Relaxed surfaces of YTaZr2O8 (P2/c)

Miller indices refer to the conventional cell with roughly a = 10.6 Å, b = 5.3 Å, c = 5.3 Å, beta = 99.2°. A slab's termination, or an adsorbate's site, needn't be the most stable one. Unless it was free, the lattice is the bulk crystal's, which may come from another functional.

A (21-1) slab (64 O, 8 Ta, 8 Y and 16 Zr atoms), relaxed in r2SCAN:
96
Lattice="7.5242 0 0 -1.4245 12.0691 0 0 0 27.8219" pbc="T T F"
O -0.189 6.145 7.717
O 2.527 3.426 8.037
O 6.034 8.74 8.137
O 2.28 9.04 8.06
O 5.653 0.281 8.412
O 1.876 0.245 8.471
O 2.482 6.51 8.505
Zr 0.429 8.041 8.506
O 5.124 3.863 8.737
Zr 3.994 8.105 8.842
Ta 3.334 4.856 8.924
O 4.903 6.23 8.998
Y 6.116 11.096 9.03
Y 2.312 11.178 9.054
Ta 6.648 5.22 9.156
O 0.03 3.54 9.255
Zr 1.818 2.047 9.433
Zr 5.755 1.988 9.473
O 4.247 9.968 9.705
O 0.383 9.745 9.824
O 0.01 1.103 10.01
O 3.778 1.329 9.955
O 0.041 6.838 10.084
O 2.808 4.326 10.579
O 3.46 7.829 10.877
O 6.251 5.205 11.226
O 2.324 10.767 11.337
O 6.068 10.957 11.353
O 1.841 2.134 11.588
O 5.685 2.255 11.568
Zr 4.281 9.976 11.77
O 6.063 8.434 11.897
Zr 0.328 10.031 11.908
Ta -0.456 6.861 12.081
Y 3.801 0.934 12.225
Y -0.021 1 12.31
O 1.326 5.794 12.31
O 1.062 8.158 12.35
Ta 2.841 7.068 12.513
Zr 2.034 3.894 12.661
Zr 5.608 4.047 12.836
O 3.883 5.547 12.754
O 0.514 11.878 12.902
O 4.175 11.721 13.01
O 3.816 3.007 13.215
O 0.04 3.209 13.203
O 3.675 8.733 13.288
O 6.448 6.052 13.666
O -0.313 9.802 14.156
O 2.46 7.121 14.534
O -0.004 0.576 14.619
O 3.744 0.778 14.607
O 1.96 4.133 14.812
O 5.621 3.976 14.92
Zr 0.527 11.807 14.986
O 2.252 10.307 15.068
Zr 4.101 11.96 15.161
Ta 3.294 8.786 15.309
Y 0.056 2.785 15.512
O 5.073 7.696 15.472
O 4.809 10.06 15.512
Y 3.758 2.85 15.597
Ta -0.933 8.993 15.741
Zr 5.807 5.823 15.914
O 0.072 7.42 15.925
Zr 1.854 5.878 16.052
O 5.719 1.651 16.234
O 1.874 1.53 16.254
O 0.067 4.897 16.469
O 3.811 5.087 16.485
O -0.116 10.649 16.596
O 2.675 8.025 16.945
O 3.327 11.528 17.243
O 6.094 9.016 17.738
O 0.025 2.682 17.812
O 3.782 2.455 17.866
O 5.752 6.109 17.998
O 1.888 5.886 18.117
Zr 1.805 1.797 18.349
Zr 5.741 1.738 18.389
O 0.006 0.245 18.567
Ta -0.513 10.634 18.666
Y 3.823 4.676 18.768
Y 0.019 4.758 18.792
O 1.232 9.624 18.824
Ta 2.801 10.998 18.898
Zr 2.141 7.749 18.98
O 1.011 11.991 19.085
Zr 5.707 7.813 19.316
O 3.653 9.344 19.317
O 1.907 3.504 19.41
O 5.684 3.54 19.351
O 0.101 7.114 19.685
O 5.032 0.359 19.785
O 3.855 6.814 19.762
O 6.324 9.709 20.105

A (011) slab (48 O, 6 Ta, 6 Y and 12 Zr atoms), relaxed in r2SCAN:
72
Lattice="7.5242 0 0 -1.4598 10.5317 0 0 0 26.5177" pbc="T T F"
O 3.855 0.887 7.673
O 6.257 3.867 7.688
O 0.043 1.16 7.907
Zr 2.063 1.82 8.186
Zr 5.568 1.998 8.315
O 1.364 3.729 8.53
O 3.783 3.088 8.914
O 3.591 6.02 8.954
Ta -0.43 4.489 9.237
O 4.289 8.681 9.218
O 0.418 8.633 9.416
Y 6.106 9.895 9.506
Y 2.362 9.773 9.604
Ta 2.858 4.571 9.748
O 5.598 0.689 9.843
O 1.992 0.865 9.827
O 6.226 6.051 9.852
O 6.476 3.033 10.149
O 1.13 5.489 10.157
Zr 4.333 7.217 10.597
Zr 0.347 7.273 10.91
O 2.422 8.027 11.038
O 6.022 8.213 11.218
O 2.403 3.252 11.367
O 3.775 5.271 11.359
O 0.137 0.284 11.533
O 3.751 0.417 11.681
Zr 5.83 1.304 11.831
Zr 1.858 1.351 12.042
O 5.066 3.055 12.513
O 0.025 2.504 12.739
O -0.272 5.461 12.722
O 0.538 7.943 12.894
Ta 3.319 4.02 12.964
O 4.172 7.816 13.08
Y 2.404 9.26 13.22
Y 6.051 9.209 13.298
O 5.743 0.121 13.437
Ta 6.596 3.917 13.554
O 0.393 10.525 13.624
O 2.663 2.475 13.796
O 2.366 5.433 13.779
O 4.849 4.881 14.005
Zr 0.533 6.585 14.475
Zr 4.085 6.632 14.687
O 6.164 7.519 14.837
O 2.253 7.652 14.985
O 6.139 2.665 15.159
O -0.012 4.685 15.151
O 2.433 10.255 15.299
O 6.033 10.441 15.48
Zr 2.044 0.664 15.608
Zr 5.582 0.719 15.92
O 1.261 2.447 16.361
O 3.439 4.903 16.369
O 3.689 1.885 16.665
O 0.399 7.071 16.691
O 4.317 7.248 16.674
Ta 7.057 3.365 16.77
Y 6.093 8.695 16.913
Y 2.349 8.573 17.011
O 0.513 9.835 17.102
Ta 2.82 3.448 17.28
O 4.166 9.787 17.3
O 6.324 1.916 17.564
O 6.132 4.848 17.604
O 1.027 4.208 17.987
Zr 4.347 5.938 18.203
Zr 0.328 6.116 18.331
O 2.348 6.777 18.61
O 3.657 4.07 18.83
O 6.06 7.049 18.845
